Relaxed structures: amorphous Ta73La27 oxide

A learned potential made each cell by melting and quenching, and DFT then relaxed it at 0 K.

A cell of the glass, with its volume free (La8O67Ta22), relaxed in r2SCAN+rVV10:
97
Lattice="11.3639 0 0 0 11.3639 0 0 0 11.3639" pbc="T T T"
O 0.759 0.522 0.128
O 11.293 6.522 0.089
Ta 0.784 10.042 0.139
O 8.242 2.995 0.315
O 5.753 9.948 0.259
O 3.213 2.314 0.487
O 8.485 8.521 0.513
O 5.794 1.664 0.858
Ta 4.555 3.49 0.998
O 2.298 9.557 1.02
La 9.9 1.142 1.134
O 9.01 5.699 1.137
La 3.917 11.328 1.061
O 10.664 9.909 1.209
O 1.519 5.584 1.55
O 8.241 10.747 1.715
O 6.344 4.337 1.784
Ta 8.21 4.14 1.89
Ta 10.872 5.964 1.954
O 3.927 4.903 2.363
Ta 9.033 9.112 2.413
O 10.237 4.212 2.617
O 10.26 7.56 2.612
O 4.632 2.503 2.804
O 0.039 1.066 2.902
O 8.673 2.431 2.912
O 5.279 10.992 3.026
O 1.863 3.216 3.143
O 7.53 8.478 3.212
Ta 2.233 4.98 3.287
O 2.805 0.553 3.404
O 0.544 5.75 3.751
O 7.896 4.656 3.896
Ta 1.307 1.569 4.046
O 9.969 9.846 3.982
La 5.494 4.253 4.121
Ta 4.628 0.947 4.209
Ta 9.571 3.283 4.467
La 5.795 9.183 4.659
O 6.209 2.06 4.909
O 11.361 3.011 4.93
O 3.144 5.352 4.935
O 3.4 2.292 5.277
O 6.051 6.364 5.332
O 3.885 8.024 5.301
O 8.961 7.52 5.427
O 0.795 0.487 5.531
O 0.465 7.809 5.455
Ta 10.364 8.801 5.503
O 9.558 4.85 5.628
O 4.858 11.103 5.594
O 8.772 2.073 5.751
Ta 7.91 5.994 5.796
Ta 3.945 6.561 6.361
O 6.977 4.13 6.52
La 0.38 5.213 6.52
Ta 7.062 2.309 6.633
O 6.971 8.946 6.742
O 10.727 9.95 6.956
Ta 3.469 2.877 7.122
O 4.408 4.561 7.063
O 1.769 3.478 7.315
O 2.3 6.702 7.326
Ta 0.947 11.141 7.25
O 2.766 0.682 7.356
O 5.423 1.692 7.352
O 7.928 6.322 7.574
O 1.95 9.522 7.669
O 5.046 7.124 7.834
O 10.446 3.812 7.978
O 11.074 7.027 8.191
Ta 6.317 8.595 8.404
Ta 1.276 7.989 8.525
O 4.912 9.854 8.483
O 0.239 0.779 8.561
Ta 4.194 0.267 8.656
O 7.78 2.471 8.689
La 6.159 5.186 8.914
O 3.69 2.351 8.955
Ta 9.418 3.367 9.369
O 7.733 9.515 9.441
O 5.73 0.713 9.723
O 6.774 7.186 9.736
O 8.602 4.963 9.819
O 1.178 4.6 9.879
O 2.367 7.331 9.946
O 0.348 9.097 9.874
La 1.534 2.224 9.965
O 3.044 11.292 10.042
La 9.251 7.146 10.063
O 10.58 2.635 10.635
O 5.73 3.6 10.63
Ta 6.764 1.941 10.698
O 8.165 0.525 10.808
Ta 1.913 5.799 10.979
O 3.577 4.957 11.248
Ta 7.506 10.099 11.283

A cell of the glass, with its volume free (La8O67Ta22), relaxed in r2SCAN+rVV10:
97
Lattice="11.2395 0 0 0 11.2395 0 0 0 11.2395" pbc="T T T"
Ta 10.388 4.822 0.044
O 8.552 5.612 0.047
Ta 3.797 8.588 0.117
O 1.085 5.191 0.215
O 4.459 0.981 0.446
O 3.641 3.632 0.449
Ta 6.173 0.017 0.523
O 10.319 2.952 0.588
O 7.41 1.546 0.68
O 1.635 1.68 0.757
O 10.659 0.047 0.969
O 5.331 9.376 1.018
O 2.673 9.886 1.067
Ta 0.898 7.026 1.162
O 11.21 8.654 1.223
O 5.976 5.198 1.282
O 8.605 7.965 1.288
O 7.811 10.383 1.476
Ta 9.541 9.776 1.626
O 10.534 5.95 1.681
O 2.959 7.149 1.708
Ta 11.071 1.752 2.014
Ta 4.633 4.126 2.022
O 5.953 0.309 2.546
La 3.299 0.514 2.509
O 5.678 2.774 2.557
O 8.152 3.607 2.581
Ta 7.531 1.917 2.709
La 8.155 5.906 2.667
O 9.406 1.275 2.79
O 0.033 3.458 2.982
O 3.115 3.015 3.123
O 1.076 7.185 3.178
O 1.131 1.277 3.387
O 4.349 5.441 3.424
La 6.059 9.404 3.459
O 9.826 9.606 3.471
Ta 3.045 6.763 3.598
O 7.727 8.039 3.938
Ta 1.551 3.225 4.112
O 9.884 6.738 4.119
O 1.886 5.127 4.179
O 4.147 8.16 4.265
O 4.323 0.287 4.641
O 7.148 1.628 4.582
O 7.127 5.393 4.828
Ta 0.346 6.457 4.936
Ta 9.291 8.464 5.012
O 2.276 7.148 5.475
O 6.662 10.337 5.537
Ta 5.775 0.795 5.622
O 10.958 4.847 5.668
O 11.037 7.969 5.897
O 1.719 2.825 5.959
O 9.336 10.014 6.186
O 0.434 0.446 6.412
O 5.31 2.507 6.503
Ta 7.141 6.11 6.459
O 5.679 7.509 6.489
O 8.236 7.762 6.509
Ta 3.822 7.937 6.474
O 3.693 9.65 7.133
O 8.75 5.394 7.318
O 2.812 0.815 7.402
O 10.685 2.797 7.415
O 5.646 0.165 7.564
Ta 1.171 1.831 7.55
Ta 10.45 4.649 7.595
O 6.16 4.98 7.632
Ta 10.508 10.729 7.551
La 7.274 9.627 7.843
O 3.436 6.951 7.914
O 0.691 5.606 8.053
Ta 5.527 3.154 8.265
O 8.838 0.074 8.361
O 0.066 9.357 8.424
Ta 3.97 11.103 8.508
O 0.053 0.789 8.943
O 4.5 1.732 9.225
O 1.954 2.846 9.192
O 7.12 2.982 9.194
O 4.451 4.311 9.283
O 10.015 4.159 9.518
La 2.498 5.64 9.536
O 7.606 7.585 9.466
O 4.045 9.521 9.735
O 2.598 0.301 9.903
La 8.972 1.746 9.933
O 6.607 10.792 10.034
La 6.298 5.643 10.21
O 10.685 6.789 10.43
La 0.836 10.087 10.556
Ta 2.969 2.065 10.66
O 4.468 6.908 10.713
Ta 9.035 7.666 10.693
O 9.528 9.477 10.658
O 1.902 7.797 10.815

A cell of the glass, with its volume free (La9O71Ta23), relaxed in r2SCAN+rVV10:
103
Lattice="11.3874 0 0 0 11.3874 0 0 0 11.3874" pbc="T T T"
O 7.373 0.01 0.074
La 2.515 0.791 0.055
O 4.784 8.472 0.242
Ta 10.903 9.65 0.276
O 4.523 11.146 0.495
La 9.887 2.491 0.57
O 9.943 11.355 0.749
O 1.127 5.103 0.842
O 0.726 2.014 1.108
O 9.974 5.782 1.2
O 7.03 6.251 1.183
O 5.62 2.319 1.359
O 3.209 6.923 1.508
O 6.724 9.614 1.701
Ta 8.278 10.826 1.749
O 3.713 3.91 1.838
O 8.075 3.854 1.759
O 0.824 8.852 1.826
O 9.569 9.308 1.955
Ta 2.5 5.262 2.109
Ta 8.462 5.742 2.244
O 8.21 1.289 2.345
La 5.417 7.692 2.471
O 2.791 1.489 2.558
Ta 4.572 2.196 2.822
Ta 0.795 1.612 2.953
O 10.452 2.512 3.114
O 0.485 11.212 3.128
O 5.256 0.52 3.474
Ta 8.152 2.796 3.499
O 8.711 7.258 3.512
Ta 1.321 9.392 3.482
O 1.372 5.127 3.662
O 3.818 5.911 3.665
O 6.471 5.865 3.745
O 8.277 10.506 3.749
O 3.018 10.179 3.825
O 6.281 3.137 3.963
O 8.885 4.63 3.982
Ta 9.313 8.998 4.054
O 1.945 7.751 4.26
O 5.41 9.026 4.335
O 3.904 3.359 4.417
O 11.144 9.187 4.626
Ta 5.238 4.874 4.705
O 1.212 2.24 4.755
Ta 4.694 10.657 4.796
Ta 2.326 6.111 5.132
O 8.653 2.303 5.209
La 10.752 3.717 5.358
O 3.547 0.827 5.552
O 8.9 8.582 5.818
Ta 2.784 2.456 5.949
O 6.313 11.191 5.911
O 4.078 5.958 5.972
La 8.376 6.248 6.03
O 1.784 4.404 6.082
O 10.671 5.884 6.191
O 6.333 4.882 6.256
O 1.62 6.878 6.768
O 4.277 9.949 6.821
La 6.893 2.54 6.882
O 4.358 3.168 6.946
La 10.986 8.489 7.311
O 10.643 10.966 7.271
O 8.625 4.264 7.522
O 6.472 8.429 7.624
O 2.317 2.065 7.716
Ta 6.276 10.437 7.658
O 11.227 3.684 7.786
Ta 0.918 5.309 7.809
O 1.596 9.546 7.881
O 8.758 1.748 8.012
O 5.595 0.882 8.158
La 4.687 5.461 8.204
O 9.046 7.399 8.247
O 7.989 10.648 8.323
Ta 3.287 9.796 8.413
Ta 9.734 0.118 8.709
Ta 4.077 2.025 8.682
O 2.435 4.926 8.731
Ta 9.563 3.346 8.885
O 5.598 3.37 9.009
O 0.008 6.461 8.997
Ta 7.454 7.727 9.108
O 3.638 8.015 9.137
O 3.223 0.162 9.166
O 6.695 6.071 9.379
O 5.327 10.052 9.378
O 10.494 1.64 9.722
O 10.203 10.04 9.846
O 8.28 3.33 10.308
O 10.606 4.422 10.321
O 3.607 2.517 10.379
O 7.413 8.776 10.61
O 4.316 5.66 10.675
O 1.601 7.121 10.818
Ta 3.465 7.251 10.924
Ta 11.315 6.115 11.008
La 6.188 4.053 11.215
O 10.498 7.829 11.177
O 1.151 10.306 11.153
Ta 5.926 10.135 11.282

A cell of the glass, with its volume free (La8O67Ta22), relaxed in r2SCAN+rVV10:
97
Lattice="11.3248 0 0 0 11.3248 0 0 0 11.3248" pbc="T T T"
O 9.877 0.212 0.088
O 7.596 7.207 0.108
O 3.756 10.669 0.054
O 1.037 1.766 0.236
Ta 6.777 5.527 0.237
O 3.474 2.073 0.498
O 6.773 10.604 0.453
O 8.355 4.421 0.649
O 11.215 4.404 0.585
O 5.071 6.422 0.675
O 5.957 3.499 0.755
O 2.101 6.407 0.786
O 9.077 9.102 0.934
Ta 8.413 10.809 1.216
O 10.526 6.907 1.377
O 8.342 1.85 1.572
O 3.837 8.542 1.723
Ta 4.615 2.636 1.883
Ta 0.483 5.579 1.862
Ta 3.68 6.614 2.006
O 2.015 0.023 2.146
Ta 1.396 1.917 2.088
O 4.956 0.595 2.234
Ta 7.613 3.451 2.217
O 3.968 4.492 2.234
Ta 3.673 10.503 2.207
O 1.485 3.816 2.398
O 6.834 5.437 2.373
O 11.062 1.68 2.737
O 8.237 10.981 3.059
O 3.166 2.31 3.22
O 2.154 6.04 3.185
O 6.065 2.844 3.257
O 6.723 8.552 3.292
O 10.91 5.255 3.499
O 8.681 3.78 3.698
O 4.67 6.659 3.703
Ta 6.878 6.806 3.738
O 3.965 10.093 3.948
Ta 2.746 4.256 3.959
O 8.663 6.496 4.152
La 9.421 1.302 4.399
La 6.19 10.638 4.463
O 4.557 4.171 4.897
O 7.189 1.46 5.01
Ta 9.728 5.057 5.041
O 1.648 3.212 5.052
O 0.948 11.284 5.323
Ta 5.742 2.608 5.435
O 9.402 10.245 5.422
O 4.578 1.204 5.641
O 2.619 5.497 5.646
O 6.387 6.448 5.575
Ta 4.432 6.206 5.832
O 0.327 8.186 5.833
O 9.673 3.258 5.875
Ta 11.193 9.92 5.96
O 0.03 5.291 6.093
O 4.03 7.985 6.282
O 8.962 5.801 6.624
O 6.714 10.335 6.703
La 2.545 0.991 6.788
O 9.115 0.917 6.943
Ta 1.517 4.263 6.894
O 6.178 3.215 7.093
O 0.519 2.649 7.307
O 3.116 3.321 7.325
Ta 8.434 10.292 7.28
O 8.752 8.463 7.463
Ta 9.935 2.457 7.649
O 4.793 5.693 7.553
La 10.835 6.991 7.833
O 10.963 10.248 7.784
O 3.151 10.227 7.868
La 7.239 6.585 7.96
Ta 3.656 8.509 8.124
O 2.027 7.45 8.179
O 1.187 5.17 8.508
O 5.507 8.405 8.741
O 9.146 3.517 8.905
La 4.668 3.617 9.028
O 8.637 10.773 9.106
O 3.255 1.384 9.175
O 10.647 1.392 9.16
O 9.111 6.629 9.545
Ta 10.54 10.85 9.727
O 6.434 5.141 9.792
Ta 2.081 6.455 9.962
O 3.24 5.009 10.089
O 3.362 7.953 10.108
O 10.42 8.99 10.09
O 1.139 10.885 10.091
O 0.238 6.83 10.317
Ta 2.563 0.651 10.688
La 5.47 8.785 11.029
La 9.967 2.747 11.062
Ta 9.722 7.553 11.091

A cell of the glass, with its volume free (La8O67Ta22), relaxed in r2SCAN+rVV10:
97
Lattice="11.0302 0 0 0 11.0302 0 0 0 11.0302" pbc="T T T"
O 8.913 5.817 0.145
O 0.776 9.28 0.491
O 3.845 10.719 0.468
O 5.913 8.4 0.592
O 5.395 1.733 0.734
Ta 2.666 9.204 0.72
La 5.752 4.161 0.922
O 7.923 3.123 1.051
O 1.786 1.546 1.162
O 9.875 1.32 1.258
O 10.596 4.089 1.266
O 8.666 8.455 1.277
O 3.571 7.739 1.434
Ta 8.886 6.651 1.813
O 6.947 6.412 1.925
Ta 9.338 2.844 2.208
O 10.808 6.606 2.159
O 1.982 4.737 2.299
Ta 5.321 7.57 2.25
O 4.627 5.711 2.449
La 0.044 10.447 2.378
O 2.356 9.871 2.53
O 4.45 3.239 2.621
La 3.578 1.067 2.756
O 9.026 4.967 3.037
O 6.266 9.124 3.124
Ta 0.328 5.109 3.233
O 8.803 10.501 3.189
Ta 3.458 4.577 3.488
O 10.98 3.25 3.733
O 8.408 2.273 3.806
O 8.784 7.576 3.769
O 1.32 0.739 3.981
O 4.237 7.768 3.983
O 6.747 4.375 4.091
O 0.254 8.602 4.141
Ta 7.864 9.285 4.073
O 2.707 2.931 4.396
O 5.786 1.429 4.599
O 1.832 5.607 4.563
O 6.607 6.832 4.643
O 3.903 10.682 4.625
Ta 8.181 5.637 4.757
O 10.377 5.875 4.849
La 2.378 8.917 4.981
Ta 7.056 2.802 5.086
Ta 1.097 2.153 5.201
O 4.174 5.117 5.33
Ta 10.289 7.736 5.515
O 7.206 10.42 5.557
Ta 5.016 7.026 5.686
O 9.313 9.443 5.717
O 10.446 1.242 5.765
Ta 5.311 10.915 5.754
O 8.285 4.281 6.055
O 8.628 6.869 6.312
O 5.13 8.971 6.298
Ta 9.04 0.268 6.447
O 1.133 3.864 6.358
O 7.819 1.677 6.523
Ta 2.471 5.153 6.521
O 3.184 7.101 6.453
O 2.025 1.339 6.705
O 5.883 3.373 6.667
O 0.471 7.939 6.836
O 4.614 1.009 7.079
O 5.791 6.427 7.289
O 2.478 9.704 7.329
Ta 2.903 0.284 8.027
O 3.501 4.089 8.018
O 9.397 0.185 8.214
La 7.899 5.606 8.245
O 1.849 5.924 8.168
Ta 5.187 3.003 8.304
La 4.658 8.023 8.789
O 10.152 6.11 9.024
O 4.535 10.373 8.98
O 6.37 1.612 9.137
O 7.068 7.652 9.336
La 0.456 8.129 9.264
O 1.62 0.6 9.444
O 3.844 1.735 9.423
O 6.078 4.21 9.374
O 9.304 3.615 9.508
Ta 2.658 5.136 9.781
O 0.953 3.456 9.857
O 2.677 8.506 9.935
O 9.362 9.112 9.866
La 8.707 1.463 10.07
O 4.125 6.122 10.133
Ta 5.326 0.485 10.403
Ta 10.473 4.818 10.378
Ta 2.139 2.147 10.527
Ta 7.721 8.816 10.642
O 7.065 10.639 10.612
O 1.16 5.912 10.674
O 3.353 3.669 10.883

A cell of the glass, with its volume free (La8O67Ta22), relaxed in r2SCAN+rVV10:
97
Lattice="11.2105 0 0 0 11.2105 0 0 0 11.2105" pbc="T T T"
O 0.167 6.284 0.039
O 1.639 1.762 0.056
Ta 5.847 3.452 0.063
O 5.054 8.915 0.077
O 8.436 10.983 0.09
O 10.773 3.781 0.223
O 2.067 7.82 0.641
Ta 8.605 9.293 0.683
O 0.812 10.069 0.736
O 3.865 0.336 0.806
O 4.119 3.143 0.752
La 9.15 2.009 0.907
Ta 0.221 8.082 1.115
O 7.097 3.108 1.346
O 2.059 5.282 1.414
Ta 5.132 10.233 1.357
Ta 2.785 1.891 1.464
O 5.638 6.985 1.75
Ta 0.168 4.871 1.759
O 7.057 9.216 1.942
O 10.629 0.831 1.999
O 9.909 9.204 2.085
O 6.303 0.433 2.177
O 1.234 3.028 2.202
O 10.898 6.675 2.426
La 3.37 6.944 2.495
O 9.921 3.951 2.576
Ta 0.534 10.71 2.55
O 4.182 9.384 2.652
O 2.099 0.516 2.81
O 1.094 8.778 2.935
O 7.749 6.156 3.002
Ta 6.826 7.687 3.25
O 3.41 2.752 3.327
O 8.552 1.395 3.569
O 0.982 4.933 3.941
Ta 6.743 0.62 3.984
La 8.215 4.127 4.03
Ta 1.554 3.216 4.103
O 6.413 2.593 4.39
O 8.381 8.259 4.406
O 6.397 9.929 4.409
O 10.753 10.628 4.352
O 5.457 7.385 4.478
O 4.811 0.787 4.557
O 0.117 2.156 4.663
O 2.912 7.107 4.71
O 4.625 4.654 4.803
La 10.996 8.011 4.782
Ta 4.559 2.718 4.989
La 3.977 9.742 5.02
Ta 9.879 0.999 5.101
O 8.088 0.031 5.516
O 2.649 2.857 5.698
O 8.951 2.683 5.893
O 8.622 5.64 5.862
Ta 4.18 6.255 5.885
Ta 7.92 9.355 5.898
O 1.859 9.571 5.985
O 9.501 8.893 6.697
O 0.635 7.305 6.812
O 4.988 2.394 6.889
O 5.855 5.896 6.886
O 3.968 8.09 6.915
O 10.104 0.809 6.981
O 3.062 5.416 7.043
O 6.607 8.825 7.094
O 4.859 10.804 7.059
Ta 7.611 5.521 7.38
Ta 1.933 8.515 7.534
Ta 8.805 2.109 7.758
O 7.355 1.018 7.888
La 2.97 3.327 8.029
O 7.822 3.765 8.037
Ta 5.39 0.947 8.319
Ta 5.089 9.131 8.358
O 10.65 4.779 8.517
O 1.025 2.193 8.564
O 8.257 6.735 8.564
O 0.663 9.441 8.571
La 10.424 7.306 8.766
O 3.255 9.499 8.852
O 3.675 1.26 9.024
O 1.882 7.078 9.109
O 5.494 7.488 9.177
O 5.812 10.576 9.383
O 9.673 2.249 9.509
Ta 0.07 3.468 9.586
La 1.761 11.127 9.816
O 6.013 2.292 9.864
O 1.848 4.374 9.923
O 6.362 5.158 10.664
Ta 2.172 6.14 10.682
O 10.136 8.507 10.893
O 4.005 6.213 11.038
Ta 5.881 7.028 10.989
O 7.596 7.821 11.065
